Relaxed crystal structures

Nb3Fe8Pt (R3m), relaxed in r2SCAN:
{"group": "R3m", "cell": {"a": 4.832, "c": 23.748}, "sites": [["Nb", "3a", 0, 0, 0], ["Nb", "3a", 0, 0, 0.1271], ["Nb", "3a", 0, 0, 0.5067], ["Fe", "3a", 0, 0, 0.3155], ["Fe", "3a", 0, 0, 0.8145], ["Fe", "9b", 0.1654, 0.8346, 0.3984], ["Fe", "9b", 0.1672, 0.8328, 0.8985], ["Pt", "3a", 0, 0, 0.6288]]}
